Relaxed surfaces of PdO2 (Pbcn)

Miller indices refer to the conventional cell with roughly a = 4.5 Å, b = 5.4 Å, c = 5.0 Å. A slab's termination, or an adsorbate's site, needn't be the most stable one. Unless it was free, the lattice is the bulk crystal's, which may come from another functional.

A (110) slab (24 O and 12 Pd atoms), relaxed in r2SCAN+rVV10:
36
Lattice="5.0749 0 0 0 7.067 0 0 0 23.6243" pbc="T T F"
O 0.332 3.007 7.143
O 2.205 6.54 7.143
O 4.726 0.368 7.759
O 2.887 3.901 7.759
Pd 3.843 2.163 7.906
Pd 3.769 5.697 7.906
O 2.147 1.643 8.808
Pd 1.259 3.407 8.804
O 0.39 5.176 8.808
Pd 1.279 6.94 8.804
O 4.727 2.517 9.585
O 2.886 6.05 9.585
O 0.359 0.251 10.594
O 2.178 3.785 10.594
O 2.893 1.129 11.283
Pd 3.793 2.91 11.318
O 4.719 4.662 11.283
Pd 3.819 6.444 11.318
Pd 1.256 0.623 12.307
O 0.356 2.405 12.341
Pd 1.282 4.157 12.307
O 2.182 5.938 12.341
O 2.897 3.282 13.031
O 4.715 6.816 13.031
O 2.189 1.016 14.039
O 0.348 4.55 14.039
Pd 3.796 0.127 14.821
O 4.684 1.891 14.816
Pd 3.816 3.66 14.821
O 2.928 5.424 14.816
Pd 1.306 1.37 15.718
Pd 1.232 4.904 15.718
O 2.188 3.166 15.865
O 0.349 6.699 15.865
O 2.87 0.527 16.481
O 4.743 4.06 16.481

A (100) slab (24 O and 12 Pd atoms), relaxed in r2SCAN+rVV10:
36
Lattice="5.0749 0 0 0 5.4665 0 0 0 27.7162" pbc="T T F"
Pd 4.181 1.8 7.972
O 0.881 2.22 8.034
O 3.224 3.359 8.013
O 2.745 0.462 8.172
O 0.117 5.304 8.153
Pd 1.264 0.861 9.397
Pd 3.739 4.665 9.356
O 4.661 0.601 10.499
O 2.239 2.206 10.491
O 4.739 3.286 10.469
O 2.093 4.845 10.467
Pd 3.817 1.952 11.637
Pd 1.269 3.529 11.628
O 2.886 0.548 12.724
O 0.343 4.922 12.726
O 0.364 2.171 12.753
O 2.889 3.299 12.753
Pd 1.271 0.793 13.858
Pd 3.804 4.674 13.858
O 4.731 0.545 14.991
O 2.186 2.168 14.963
O 4.711 3.295 14.963
O 2.188 4.918 14.992
Pd 3.806 1.938 16.088
Pd 1.258 3.515 16.079
O 2.982 0.622 17.249
O 0.335 2.18 17.247
O 2.836 3.26 17.225
O 0.414 4.865 17.217
Pd 3.811 4.606 18.32
Pd 1.336 0.802 18.361
O 2.33 5.004 19.544
O 4.958 0.162 19.563
O 1.851 2.107 19.703
O 4.194 3.247 19.683
Pd 0.894 3.667 19.745

A (111) slab (32 O and 16 Pd atoms), relaxed in r2SCAN+rVV10:
48
Lattice="6.7686 0 0 2.9635 6.4156 0 0 0 25.259" pbc="T T F"
O 2.925 5.871 7.151
O 6.929 5.682 7.501
O 4.909 3.81 7.577
O 2.036 3.405 7.983
Pd 5.358 0.45 8.085
O 6.811 1.84 8.136
Pd 6.773 3.864 8.054
Pd 1.933 1.552 8.643
Pd 3.513 4.695 8.577
O 3.93 1.612 8.944
O 4.897 6.013 9.14
O 8.78 5.649 9.552
O 6.747 4.118 10.004
O 3.966 3.928 10.376
O 1.95 1.931 10.571
O 5.888 1.645 10.897
Pd 3.92 2.015 10.883
Pd 5.369 5.211 10.904
O 3.847 0.101 11.405
Pd 7.28 2.948 11.503
Pd 8.762 6.167 11.478
O 3.959 6.268 11.839
O 8.696 4.236 11.995
O 5.856 3.988 12.408
O 3.876 2.427 12.851
O 1.037 2.179 13.264
O 5.773 0.148 13.42
Pd 0.97 0.249 13.78
Pd 2.452 3.468 13.756
O 5.886 6.315 13.854
Pd 4.363 1.205 14.355
Pd 5.812 4.4 14.376
O 3.844 4.771 14.362
O 7.782 4.484 14.688
O 5.766 2.488 14.883
O 2.986 2.298 15.255
O 0.952 0.767 15.707
O 4.835 0.402 16.119
O 5.802 4.804 16.315
Pd 7.799 4.863 16.615
Pd 6.219 1.72 16.682
O 2.921 4.575 17.123
Pd 2.959 2.551 17.205
Pd 4.374 5.966 17.174
O 7.696 3.01 17.276
O 4.823 2.605 17.682
O 2.804 0.733 17.758
O 6.807 0.545 18.108

A (120) slab (40 O and 20 Pd atoms), relaxed in r2SCAN+rVV10:
60
Lattice="5.0749 0 0 0 10.4938 0 0 0 25.7053" pbc="T T F"
O 0.349 0.713 7.144
O 4.794 8.366 7.063
Pd 3.982 10.019 7.579
Pd 1.332 7.588 7.829
O 2.159 9.377 7.899
O 2.938 1.252 7.97
O 2.872 6.528 8.058
O 2.158 3.873 8.275
Pd 3.766 2.885 8.709
Pd 1.326 0.469 8.803
O 4.701 4.576 9.136
O 4.821 9.813 9.302
O 0.386 2.086 9.459
O 0.324 7.235 9.481
Pd 3.73 6.244 9.789
Pd 1.261 3.765 9.992
O 2.839 7.936 10.349
O 2.879 2.655 10.412
O 2.206 0.149 10.609
O 2.145 5.424 10.633
Pd 3.809 9.579 11.01
Pd 1.236 7.076 11.219
O 4.726 0.746 11.573
O 4.683 5.989 11.567
O 0.35 3.513 11.801
O 0.356 8.762 11.815
Pd 3.818 2.425 12.176
Pd 1.278 10.426 12.366
O 2.895 4.086 12.738
O 2.894 9.323 12.731
O 2.18 1.61 12.967
O 2.181 6.866 12.974
Pd 3.797 5.763 13.34
Pd 1.257 3.27 13.529
O 4.725 2.183 13.905
O 4.719 7.428 13.89
O 0.349 4.95 14.132
O 0.392 10.2 14.138
Pd 3.839 9.113 14.486
Pd 1.266 6.61 14.695
O 2.93 0.272 15.073
O 2.869 5.546 15.097
O 2.196 3.04 15.293
O 2.236 8.253 15.356
Pd 3.814 1.931 15.713
Pd 1.345 9.945 15.916
O 4.689 3.609 16.246
O 4.751 8.954 16.224
O 0.254 6.376 16.403
O 0.374 1.119 16.57
Pd 3.749 5.226 16.902
Pd 1.309 2.811 16.997
O 2.917 1.822 17.43
O 2.203 9.661 17.647
O 2.137 4.443 17.735
O 2.916 6.812 17.806
Pd 3.743 8.601 17.876
Pd 1.093 6.17 18.126
O 4.726 4.982 18.562
O 0.281 7.823 18.642
